Relaxed structures: Pm-3m HoTl(110) on Im-3m W(110)

3 cells of HoTl(110) on 8 of W(110), with [1-11] along [001]; the film is strained by −2.2% and −2.2% in the plane and +2.5% along its normal. The learned potential PET-MAD placed the film on the substrate, for up to three pairs of terminations. DFT then relaxed up to 6 Å on each side of the interface, with the rest of the substrate held and the rest of the film rigid, and the same atoms of each slab alone.

The interface (15 Ho, 15 Tl and 48 W atoms), relaxed in r2SCAN+rVV10:
78
Lattice="3.6475 5.1584 0 -7.295 5.1584 0 0 0 38.4" pbc="T T F"
W -1.823 1.292 6.822
W 0.913 1.292 6.822
W -5.47 3.871 6.822
W -2.735 3.872 6.822
W 0.001 3.871 6.822
W 2.737 3.871 6.822
W -3.647 6.451 6.822
W -0.911 6.451 6.822
W 0.001 0.001 8.973
W -3.646 2.58 8.973
W -0.911 2.58 8.973
W 1.825 2.581 8.973
W -4.558 5.16 8.973
W -1.823 5.16 8.973
W 0.913 5.16 8.973
W -2.734 7.739 8.973
W -1.824 1.29 11.201
W 0.912 1.29 11.201
W -5.471 3.869 11.201
W -2.736 3.869 11.201
W 0 3.869 11.201
W 2.736 3.869 11.201
W -3.647 6.448 11.201
W -0.912 6.448 11.201
W -3.649 2.581 13.443
W -0.912 2.578 13.442
W 1.824 2.581 13.439
W -7.292 5.157 13.443
W -4.561 5.16 13.44
W -1.823 5.157 13.439
W 0.913 5.16 13.441
W -2.733 7.736 13.44
W -1.822 1.291 15.67
W -5.47 3.869 15.679
W -2.738 3.866 15.669
W 0.001 3.87 15.674
W -6.38 6.443 15.677
W -3.647 6.448 15.667
W -0.913 6.454 15.679
W -4.555 9.031 15.668
W -0.906 2.582 17.864
W -4.536 5.135 17.873
W -7.261 5.194 17.885
W -1.849 5.15 17.893
W 0.91 5.157 17.864
W -5.443 7.745 17.89
W -0.033 7.701 17.884
W -2.758 7.763 17.874
Tl 0.527 1.853 20.367
Tl -5.463 3.864 20.363
Tl -0.511 5.867 20.368
Ho -3.637 6.443 20.44
Ho -2.27 3.256 20.459
Ho 2.283 4.466 20.457
Ho 0.054 3.862 23.135
Ho -6.032 5.554 23.081
Ho -1.14 7.333 23.085
Tl -1.769 1.278 23.25
Tl -2.978 4.762 23.302
Tl -4.222 8.125 23.297
Tl 0.794 2.189 25.911
Ho -2.246 3.049 25.911
Tl -5.285 3.908 25.911
Ho 2.618 4.768 25.911
Tl -0.422 5.628 25.911
Ho -3.461 6.487 25.911
Ho 0.186 3.908 28.631
Ho -5.893 5.627 28.631
Ho -1.03 7.347 28.631
Tl -1.634 1.33 28.668
Tl -2.85 4.769 28.668
Tl -4.066 8.208 28.668
Ho -2.244 3.033 31.419
Ho 2.619 4.752 31.419
Ho -3.46 6.471 31.419
Tl 0.793 2.172 31.501
Tl -5.287 3.892 31.501
Tl -0.423 5.611 31.501

The strained slab of Pm-3m HoTl(110) alone (15 Ho and 15 Tl atoms), relaxed in r2SCAN+rVV10:
30
Lattice="3.6475 5.1584 0 -7.295 5.1584 0 0 0 25.6" pbc="T T F"
Tl 1.052 2.246 7.23
Tl -5.027 3.966 7.23
Tl -0.164 5.685 7.23
Ho -1.988 3.106 7.396
Ho 2.876 4.825 7.396
Ho -3.203 6.545 7.396
Tl -1.379 1.389 10.087
Ho 0.445 3.969 10.075
Tl -2.595 4.828 10.087
Ho -5.634 5.688 10.075
Ho -0.771 7.407 10.075
Tl -3.811 8.267 10.087
Tl 1.053 2.25 12.784
Ho -1.986 3.11 12.784
Tl -5.026 3.97 12.784
Ho 2.877 4.829 12.784
Tl -0.162 5.689 12.784
Ho -3.202 6.549 12.784
Tl -1.375 1.392 15.542
Ho 0.445 3.969 15.504
Tl -2.59 4.831 15.542
Ho -5.634 5.689 15.504
Ho -0.771 7.408 15.504
Tl -3.806 8.27 15.542
Ho -1.985 3.094 18.293
Ho 2.879 4.814 18.293
Ho -3.201 6.533 18.293
Tl 1.052 2.234 18.374
Tl -5.027 3.953 18.374
Tl -0.164 5.673 18.374
